Relaxed point defects in HfNb5C4 (C2/m)

Each is one defect in a periodic cell, named by the atoms that it adds and removes. Nearby atoms may have rearranged, and its site needn't be the most stable one. Unless it was free, the lattice is the bulk crystal's, which may come from another functional.

One interstitial Mg atom (C32Hf8MgNb40), relaxed in r2SCAN with the lattice free:
81
Lattice="13.7513 0 -0.182 -12.1056 -6.3414 -6.0455 -12.1056 6.3413 -6.0454" pbc="T T T"
Hf -10.411 -0.002 -12.194
C -21.94 -0.002 -11.604
Nb -19.777 -0.002 -11.269
C -10.746 -1.548 -10.559
C -17.638 -0.002 -10.554
C -10.746 1.544 -10.559
Nb -8.34 -1.726 -10.382
Nb -8.34 1.722 -10.382
Nb -15.46 -0.002 -10.188
Nb -11.288 -3.128 -9.161
Nb -12.058 -0.002 -9.17
Mg -9.676 -0.002 -9.179
Nb -11.288 3.124 -9.161
Nb -18.157 -1.582 -9.079
Nb -18.157 1.578 -9.079
Nb -6.992 -3.185 -8.143
Nb -7.003 -0.002 -8.125
Nb -6.992 3.181 -8.143
Nb -14.026 -1.61 -7.994
Nb -14.026 1.606 -7.994
C -4.862 -3.171 -7.763
C -4.866 -0.002 -7.759
C -4.862 3.168 -7.763
C -11.818 -1.577 -7.646
C -11.818 1.573 -7.646
Nb -9.581 -4.764 -7.086
Nb -2.717 -3.16 -7.117
Nb -2.73 -0.002 -7.089
Nb -2.717 3.156 -7.117
Nb -9.581 4.76 -7.086
Nb -9.594 -1.595 -6.972
Nb -9.594 1.591 -6.972
C -7.378 -4.762 -6.692
C -0.538 -3.19 -6.714
C -7.406 -1.582 -6.674
C -0.583 -0.002 -6.688
C -7.406 1.579 -6.674
C -0.538 3.186 -6.714
C -7.378 4.759 -6.692
Hf 1.653 -3.18 -6.208
Hf 1.618 -0.002 -6.204
Hf 1.653 3.176 -6.208
Hf -5.191 -4.758 -6.141
Hf -5.215 -1.588 -6.131
Hf -5.215 1.584 -6.131
Hf -5.191 4.754 -6.141
C -3.015 -4.756 -5.615
C -9.884 -3.115 -5.586
C -3.034 -1.585 -5.606
C -3.034 1.581 -5.606
C -9.884 3.112 -5.586
C -3.015 4.752 -5.615
C -9.924 -0.002 -5.532
Nb -0.873 -4.753 -5.27
Nb -0.873 4.749 -5.27
Nb -7.697 -3.17 -5.184
Nb -0.86 -1.6 -5.2
Nb -7.722 -0.002 -5.152
Nb -0.86 1.596 -5.2
Nb -7.697 3.166 -5.184
C 1.321 -1.602 -4.578
C 1.321 1.598 -4.578
C -5.551 -3.175 -4.52
C -5.556 -0.002 -4.518
C -5.551 3.171 -4.52
Nb 3.457 -1.55 -4.226
Nb 3.457 1.546 -4.226
Nb -3.411 -3.162 -4.133
Nb -3.42 -0.002 -4.132
Nb -3.411 3.158 -4.133
Nb 0.802 -0.002 -3.102
Nb -6.028 -1.586 -3.033
Nb -6.028 1.582 -3.033
Nb 5.145 -0.002 -2.108
Nb -1.773 -1.572 -1.971
Nb -1.773 1.568 -1.971
C 7.269 -0.002 -1.72
C 0.365 -1.593 -1.597
C 0.365 1.589 -1.597
Nb 9.408 -0.002 -1.078
C 11.59 -0.002 -0.69
